Relaxed structures from a DFT study of Mg on Ga's site at the Ga core of the perfect 60° dislocation in GaAs (F-43m)

They can include metastable forms and reference structures, such as a clean host or a free molecule. Learned potentials proposed many of the starting structures, and made any amorphous part.

The defect in the dipole's cell (As288Ga287Mg, charge -1), relaxed in r2SCAN:
576
Lattice="18.9511 -19.7375 -0.8986 22.6495 19.7375 0.508 0 0 16.0337" pbc="T T T"
As 24.826 -0.432 -0.226
As 23.015 -3.709 0.013
Ga 18.338 -2.877 -0.001
Ga 25.321 -2.869 0.016
Ga 23.178 -6.172 0.142
As 16.103 -3.749 0.086
As 20.649 -16.859 0.21
Ga 23.026 -16.024 0.207
As 23.19 -13.557 0.236
As 25.607 -10.274 0.231
Ga 20.924 -9.454 0.223
As 20.872 -6.993 0.164
As 27.958 -6.92 0.207
Ga 16.272 -6.188 0.224
As 30.337 -3.433 0.19
Ga 16.108 -16.04 0.27
As 16.27 -13.584 0.328
Ga 25.553 -12.765 0.252
Ga 18.572 -12.745 0.266
As 18.621 -10.287 0.268
Ga 27.953 -9.437 0.27
Ga 30.3 -5.986 0.272
Ga 14.078 -9.466 0.387
As 14.018 -7.046 0.392
Ga 11.644 -3.016 0.418
As 11.138 -0.641 0.386
As 11.803 -10.267 0.513
Ga 32.882 -2.721 0.494
Ga 9.474 -6.368 0.623
As 7.16 -7.045 0.728
As 9.47 -3.984 0.746
As 40.424 -0.434 0.662
As 33.484 -0.302 0.736
Ga 35.896 0.456 0.692
As 36.444 2.876 0.837
Ga 5.168 -2.853 0.877
Ga 1.195 0.443 1.047
Mg 32.193 3.956 0.953
Ga 34.42 7.065 0.967
As 5.708 -0.437 1.074
Ga 8.134 0.332 1.069
As 8.823 2.745 1.139
As 32.124 6.426 1.081
As 29.859 3.104 1.184
Ga 27.574 7.07 1.246
Ga 29.819 10.283 1.167
Ga 11.357 3.451 1.265
As 11.315 6.003 1.25
Ga 13.651 6.925 1.327
As 13.658 9.446 1.276
As 27.526 9.494 1.262
Ga 16.003 10.272 1.349
Ga 25.333 13.589 1.342
Ga 25.45 3.739 1.417
As 18.406 6.151 1.409
As 25.319 6.186 1.358
Ga 20.714 6.981 1.406
As 20.671 9.442 1.378
Ga 22.977 10.279 1.354
As 23.029 12.737 1.382
As 16.065 12.758 1.354
Ga 18.425 13.559 1.397
As 25.502 16.042 1.42
As 14.445 -0.543 1.544
As 16.252 2.835 1.463
As 23.211 2.861 1.508
Ga 18.555 3.685 1.493
As 18.619 16.023 1.457
Ga 20.994 16.866 1.465
Ga 16.675 0.386 1.668
Ga 23.621 0.421 1.734
As 21.364 -0.441 1.751
As 28.272 -0.374 1.779
As 19.52 -3.717 2.025
Ga 21.795 -2.882 1.987
As 26.599 -3.666 2.064
Ga 14.933 -2.928 2.073
Ga 28.941 -2.775 2.122
Ga 30.251 0.919 2.083
Ga 19.536 -16.024 2.22
Ga 22.036 -12.735 2.241
As 22.09 -10.27 2.229
Ga 24.42 -9.456 2.225
As 17.42 -7.015 2.229
As 24.385 -6.981 2.162
Ga 19.697 -6.172 2.16
Ga 26.711 -6.141 2.187
As 17.202 -16.882 2.257
As 19.708 -13.565 2.262
Ga 15.166 -12.737 2.347
As 29.118 -10.317 2.294
Ga 17.48 -9.463 2.278
As 31.476 -6.885 2.307
As 15.198 -10.298 2.376
Ga 12.87 -6.261 2.414
As 12.75 -3.848 2.402
Ga 10.638 -9.519 2.538
Ga 33.855 -6.12 2.452
As 34.015 -3.638 2.503
As 10.614 -7.118 2.601
Ga 36.449 -2.857 2.568
As 36.965 -0.427 2.681
Ga 39.347 0.423 2.675
Ga 6.074 -6.203 2.756
Ga 8.461 -3.092 2.793
Ga 32.56 0.745 2.808
As 6.158 -3.772 2.856
Ga 35.439 3.77 2.885
As 35.529 6.203 2.939
As 2.27 -0.414 3.045
As 9.051 -0.725 3.095
Ga 4.648 0.439 3.076
As 5.207 2.866 3.106
As 33.177 3.065 3.055
Ga 7.654 3.622 3.137
Ga 31.003 7.142 3.086
Ga 28.745 3.899 3.168
As 7.76 6.114 3.162
As 28.725 6.313 3.237
Ga 10.139 6.892 3.234
As 30.956 9.542 3.165
As 12.667 2.706 3.307
Ga 12.488 10.322 3.259
Ga 26.399 10.305 3.281
As 26.426 12.742 3.33
Ga 13.144 0.234 3.426
As 26.58 2.915 3.443
Ga 14.987 3.636 3.423
As 14.879 6.123 3.355
As 21.885 6.159 3.416
Ga 17.208 6.965 3.399
Ga 24.166 7.004 3.365
As 17.181 9.442 3.362
As 24.116 9.454 3.351
Ga 19.511 10.263 3.382
As 19.572 12.729 3.398
Ga 21.902 13.564 3.395
Ga 24.431 16.89 3.44
As 19.765 2.857 3.523
Ga 22.04 3.702 3.496
As 22.096 16.023 3.458
As 17.898 -0.446 3.721
Ga 20.159 0.41 3.714
Ga 27.044 0.498 3.723
As 24.822 -0.434 3.783
As 23.014 -3.71 4.022
Ga 18.335 -2.881 4.008
Ga 25.32 -2.87 4.023
As 16.1 -3.755 4.095
As 20.65 -16.859 4.216
Ga 23.028 -16.024 4.214
As 23.19 -13.557 4.244
As 25.607 -10.274 4.239
Ga 20.925 -9.454 4.232
As 20.873 -6.993 4.173
As 27.957 -6.921 4.215
Ga 16.266 -6.197 4.232
Ga 23.179 -6.172 4.15
As 30.336 -3.439 4.197
Ga 16.139 -16.037 4.284
As 16.276 -13.581 4.335
Ga 25.553 -12.765 4.26
Ga 18.577 -12.742 4.275
As 18.623 -10.286 4.277
Ga 27.953 -9.438 4.279
Ga 30.3 -5.989 4.281
Ga 14.065 -9.484 4.394
As 14.011 -7.06 4.4
Ga 11.644 -3.015 4.428
As 11.138 -0.64 4.398
As 11.782 -10.292 4.52
Ga 32.883 -2.746 4.508
Ga 9.473 -6.366 4.632
As 7.157 -7.034 4.743
As 40.427 -0.436 4.668
As 33.504 -0.338 4.744
Ga 35.909 0.449 4.699
As 9.47 -3.983 4.756
Ga 5.169 -2.853 4.885
As 36.489 2.868 4.851
Ga 32.151 3.961 5.032
Ga 34.438 7.036 4.965
As 5.71 -0.437 5.081
Ga 8.136 0.332 5.077
Ga 1.197 0.443 5.055
As 8.825 2.745 5.146
As 32.125 6.356 5.071
As 29.898 3.13 5.165
Ga 27.567 7.075 5.249
Ga 29.81 10.298 5.184
Ga 11.357 3.451 5.273
As 11.315 6.003 5.259
Ga 13.651 6.924 5.335
As 13.658 9.445 5.284
As 27.521 9.498 5.273
Ga 25.434 3.741 5.432
As 18.406 6.15 5.417
As 25.315 6.188 5.369
Ga 20.713 6.98 5.414
As 20.671 9.442 5.386
Ga 16.004 10.27 5.357
Ga 22.977 10.279 5.361
As 23.028 12.737 5.389
As 16.065 12.757 5.361
Ga 18.425 13.557 5.404
Ga 25.333 13.589 5.35
As 25.503 16.042 5.428
As 16.251 2.834 5.471
As 23.2 2.859 5.521
Ga 18.554 3.684 5.501
As 18.622 16.02 5.463
Ga 20.995 16.865 5.473
As 14.445 -0.545 5.553
Ga 16.674 0.385 5.677
Ga 23.62 0.421 5.743
As 21.363 -0.442 5.761
As 28.277 -0.353 5.784
As 19.518 -3.718 6.034
Ga 21.794 -2.882 5.996
As 26.605 -3.655 6.072
Ga 14.932 -2.931 6.081
Ga 28.951 -2.764 6.128
Ga 30.27 0.92 6.064
Ga 19.55 -16.023 6.233
Ga 22.04 -12.733 6.25
As 22.093 -10.268 6.238
Ga 24.423 -9.452 6.234
As 17.419 -7.016 6.237
As 24.389 -6.976 6.17
Ga 19.696 -6.173 6.169
Ga 26.716 -6.134 6.195
As 17.22 -16.885 6.27
As 19.712 -13.564 6.271
As 29.119 -10.318 6.303
Ga 17.48 -9.463 6.285
As 31.477 -6.889 6.316
Ga 15.177 -12.735 6.354
As 15.197 -10.298 6.384
Ga 12.869 -6.267 6.422
As 12.749 -3.853 6.41
Ga 10.638 -9.524 6.548
Ga 33.858 -6.131 6.464
As 34.021 -3.652 6.514
As 10.612 -7.123 6.608
Ga 36.454 -2.864 6.575
As 36.974 -0.434 6.688
Ga 39.355 0.421 6.683
Ga 6.071 -6.199 6.769
Ga 8.459 -3.092 6.802
Ga 32.572 0.726 6.782
As 6.155 -3.768 6.867
Ga 35.465 3.783 6.864
As 33.174 3.081 7.003
As 35.537 6.208 6.95
As 9.048 -0.725 7.105
As 2.273 -0.414 7.052
Ga 4.65 0.441 7.083
As 5.211 2.867 7.113
Ga 7.656 3.622 7.145
Ga 31.001 7.116 7.097
Ga 28.761 3.909 7.185
As 7.761 6.114 7.17
As 28.717 6.317 7.243
Ga 10.14 6.891 7.242
As 30.962 9.52 7.159
As 12.666 2.705 7.316
Ga 12.488 10.32 7.267
Ga 26.394 10.307 7.292
As 26.424 12.744 7.34
Ga 13.145 0.233 7.434
As 26.596 2.916 7.439
Ga 14.986 3.635 7.432
As 14.878 6.121 7.363
As 21.882 6.159 7.425
Ga 17.207 6.963 7.407
Ga 24.163 7.006 7.375
As 17.181 9.439 7.369
As 24.112 9.456 7.36
Ga 19.51 10.261 7.389
As 19.573 12.726 7.405
Ga 21.902 13.563 7.403
Ga 24.432 16.89 7.448
As 19.761 2.856 7.533
Ga 22.034 3.702 7.508
As 22.098 16.021 7.466
As 17.898 -0.447 7.729
Ga 20.158 0.41 7.723
Ga 27.048 0.501 7.736
As 24.825 -0.431 7.792
As 23.016 -3.707 8.03
Ga 18.335 -2.882 8.016
Ga 25.322 -2.867 8.032
As 16.099 -3.756 8.104
As 20.664 -16.86 8.224
Ga 23.036 -16.023 8.223
As 25.608 -10.272 8.248
Ga 20.926 -9.453 8.24
As 20.874 -6.992 8.181
As 27.959 -6.918 8.223
Ga 16.265 -6.197 8.241
Ga 23.18 -6.171 8.159
As 30.34 -3.434 8.204
Ga 16.132 -16.039 8.281
As 16.277 -13.583 8.344
As 23.193 -13.556 8.253
Ga 25.556 -12.763 8.269
Ga 18.579 -12.743 8.283
As 18.623 -10.286 8.284
Ga 27.954 -9.437 8.288
Ga 30.302 -5.989 8.288
Ga 14.066 -9.485 8.404
As 14.01 -7.061 8.409
Ga 11.643 -3.019 8.435
As 11.138 -0.643 8.403
As 11.782 -10.292 8.53
Ga 32.885 -2.742 8.506
Ga 9.473 -6.37 8.64
As 7.159 -7.047 8.746
As 40.434 -0.439 8.676
As 33.507 -0.323 8.741
Ga 35.919 0.443 8.703
As 9.469 -3.986 8.763
As 36.472 2.867 8.847
Ga 5.166 -2.848 8.895
Ga 32.143 3.969 9.018
Ga 34.443 7.037 8.979
As 5.707 -0.433 9.091
Ga 8.133 0.334 9.086
Ga 1.203 0.443 9.063
As 32.128 6.359 9.083
As 8.824 2.746 9.156
As 29.901 3.122 9.175
Ga 29.815 10.28 9.185
Ga 11.357 3.45 9.282
As 11.315 6.002 9.267
Ga 13.651 6.922 9.344
Ga 27.566 7.076 9.266
As 13.658 9.443 9.292
As 27.521 9.497 9.28
Ga 25.447 3.742 9.437
As 18.404 6.15 9.426
As 25.315 6.188 9.376
Ga 20.711 6.981 9.423
As 20.669 9.442 9.395
Ga 16.005 10.263 9.366
Ga 22.974 10.281 9.371
As 16.069 12.747 9.37
As 23.026 12.738 9.399
Ga 18.427 13.552 9.413
Ga 25.33 13.59 9.36
As 25.501 16.043 9.438
As 16.248 2.833 9.48
As 23.209 2.861 9.526
Ga 18.549 3.684 9.51
As 18.626 16.015 9.471
Ga 20.998 16.862 9.481
As 14.444 -0.545 9.561
Ga 16.673 0.384 9.685
As 21.364 -0.44 9.769
As 28.278 -0.352 9.796
Ga 23.622 0.422 9.753
As 19.519 -3.717 10.042
Ga 21.795 -2.881 10.004
As 26.606 -3.653 10.08
Ga 14.931 -2.931 10.09
Ga 28.953 -2.765 10.138
Ga 30.276 0.912 10.081
Ga 19.553 -16.022 10.233
As 22.094 -10.267 10.246
Ga 24.423 -9.451 10.242
As 17.42 -7.015 10.246
As 24.39 -6.975 10.179
Ga 19.697 -6.172 10.177
Ga 26.717 -6.133 10.203
As 17.226 -16.886 10.263
As 19.713 -13.563 10.279
Ga 22.041 -12.732 10.258
As 29.119 -10.317 10.311
Ga 17.48 -9.463 10.294
As 31.477 -6.888 10.324
Ga 15.178 -12.735 10.364
As 15.197 -10.298 10.394
Ga 12.868 -6.267 10.431
As 12.748 -3.853 10.418
Ga 33.859 -6.133 10.465
As 34.023 -3.655 10.51
Ga 10.638 -9.525 10.56
As 10.612 -7.124 10.617
Ga 36.456 -2.866 10.581
As 36.981 -0.437 10.692
Ga 39.361 0.42 10.688
Ga 6.071 -6.198 10.77
Ga 8.459 -3.092 10.809
Ga 32.581 0.724 10.79
As 6.155 -3.768 10.871
Ga 35.471 3.783 10.873
As 33.179 3.081 10.969
As 35.538 6.208 10.963
As 9.049 -0.724 11.112
As 2.271 -0.413 11.064
Ga 4.649 0.441 11.095
As 5.21 2.867 11.126
Ga 31.003 7.111 11.121
Ga 7.656 3.623 11.156
Ga 28.767 3.905 11.206
As 7.761 6.115 11.179
As 30.963 9.516 11.167
As 12.667 2.705 11.325
As 28.719 6.314 11.254
Ga 10.14 6.892 11.251
Ga 12.488 10.32 11.275
Ga 26.395 10.305 11.301
As 26.424 12.743 11.347
Ga 13.145 0.234 11.443
As 26.598 2.916 11.447
Ga 14.986 3.636 11.441
As 14.878 6.122 11.373
As 21.883 6.159 11.432
Ga 17.207 6.964 11.417
Ga 24.164 7.006 11.384
As 17.181 9.44 11.381
As 24.112 9.456 11.367
Ga 19.51 10.262 11.4
As 19.572 12.727 11.417
Ga 21.901 13.564 11.413
As 19.759 2.857 11.538
Ga 22.033 3.702 11.511
As 22.097 16.022 11.478
Ga 24.431 16.891 11.458
As 17.898 -0.447 11.737
Ga 20.158 0.41 11.731
As 24.826 -0.43 11.8
Ga 27.05 0.501 11.752
As 23.017 -3.707 12.038
Ga 18.335 -2.881 12.024
Ga 25.323 -2.866 12.041
As 16.1 -3.755 12.112
As 20.65 -16.858 12.236
Ga 23.028 -16.023 12.233
Ga 20.927 -9.452 12.248
As 20.874 -6.991 12.189
As 27.958 -6.919 12.232
Ga 23.181 -6.17 12.167
As 30.339 -3.436 12.213
Ga 16.152 -16.036 12.276
As 23.19 -13.556 12.262
Ga 25.554 -12.764 12.278
Ga 18.578 -12.741 12.291
As 18.624 -10.285 12.292
As 25.607 -10.273 12.257
Ga 27.953 -9.437 12.296
Ga 16.265 -6.197 12.25
Ga 30.301 -5.989 12.297
As 16.278 -13.581 12.353
Ga 14.065 -9.484 12.415
As 14.01 -7.06 12.417
Ga 11.644 -3.017 12.443
As 11.138 -0.641 12.412
As 11.783 -10.294 12.541
Ga 32.887 -2.755 12.501
Ga 9.473 -6.367 12.648
As 7.157 -7.036 12.748
As 33.522 -0.355 12.726
As 40.426 -0.435 12.689
Ga 35.926 0.442 12.706
As 9.47 -3.984 12.77
As 36.508 2.862 12.835
Ga 5.168 -2.853 12.903
Ga 32.164 3.952 13.006
Ga 34.44 7.034 12.995
As 5.708 -0.436 13.1
Ga 8.134 0.332 13.094
Ga 1.197 0.444 13.074
As 32.129 6.348 13.101
As 8.824 2.745 13.165
As 29.91 3.123 13.189
Ga 29.81 10.296 13.185
Ga 11.357 3.451 13.291
As 11.316 6.003 13.276
Ga 27.571 7.07 13.283
As 13.658 9.445 13.301
As 27.523 9.494 13.287
Ga 25.434 3.742 13.438
As 18.406 6.151 13.435
As 25.316 6.188 13.383
Ga 13.652 6.924 13.353
Ga 20.713 6.98 13.432
As 20.671 9.442 13.404
Ga 16.004 10.27 13.376
Ga 22.976 10.28 13.381
As 23.028 12.737 13.408
As 16.064 12.757 13.38
Ga 18.425 13.557 13.423
Ga 25.332 13.589 13.368
As 25.502 16.042 13.446
As 16.251 2.835 13.488
As 23.199 2.86 13.527
Ga 18.554 3.685 13.519
As 18.621 16.021 13.483
Ga 20.995 16.866 13.491
As 14.446 -0.543 13.569
Ga 16.675 0.386 13.694
As 21.364 -0.44 13.777
As 28.282 -0.348 13.807
Ga 23.621 0.422 13.761
Ga 21.795 -2.881 14.012
As 19.52 -3.717 14.051
As 26.607 -3.653 14.089
Ga 14.933 -2.928 14.098
Ga 28.953 -2.76 14.148
Ga 30.29 0.91 14.084
Ga 19.536 -16.023 14.249
As 24.389 -6.976 14.187
Ga 19.697 -6.172 14.185
Ga 26.716 -6.133 14.212
As 17.201 -16.88 14.285
As 19.709 -13.564 14.289
Ga 22.037 -12.734 14.267
As 22.092 -10.268 14.255
As 29.119 -10.317 14.319
Ga 17.48 -9.463 14.301
Ga 24.422 -9.452 14.251
As 17.42 -7.015 14.254
As 31.476 -6.886 14.333
Ga 15.166 -12.737 14.373
As 15.199 -10.298 14.402
Ga 12.87 -6.263 14.439
As 12.75 -3.849 14.426
Ga 33.855 -6.12 14.48
As 34.013 -3.637 14.529
Ga 10.637 -9.521 14.57
As 10.614 -7.12 14.624
Ga 36.448 -2.858 14.592
As 36.963 -0.427 14.712
Ga 39.346 0.425 14.701
Ga 6.074 -6.203 14.782
Ga 8.46 -3.093 14.818
Ga 32.609 0.708 14.756
Ga 35.483 3.768 14.845
As 6.157 -3.771 14.881
As 33.233 3.022 14.895
As 35.53 6.2 14.978
As 9.049 -0.725 15.121
As 2.27 -0.413 15.071
Ga 4.648 0.439 15.102
As 5.207 2.866 15.133
Ga 31.008 7.137 15.141
Ga 7.654 3.622 15.163
Ga 28.756 3.884 15.231
As 7.76 6.114 15.187
As 30.956 9.538 15.16
As 12.668 2.706 15.333
As 28.729 6.303 15.263
Ga 10.139 6.892 15.259
Ga 12.488 10.322 15.284
Ga 26.399 10.305 15.309
As 26.579 2.913 15.44
Ga 14.988 3.636 15.449
As 14.879 6.123 15.381
As 21.885 6.159 15.441
Ga 17.208 6.965 15.425
Ga 24.166 7.004 15.393
As 17.181 9.442 15.389
As 24.116 9.455 15.376
Ga 19.511 10.263 15.408
As 19.572 12.729 15.424
As 26.426 12.742 15.355
Ga 21.902 13.565 15.421
Ga 13.146 0.235 15.451
As 19.765 2.858 15.548
Ga 22.04 3.703 15.522
As 22.096 16.023 15.485
Ga 24.431 16.891 15.466
As 17.9 -0.444 15.746
Ga 20.16 0.412 15.74
Ga 27.049 0.501 15.76
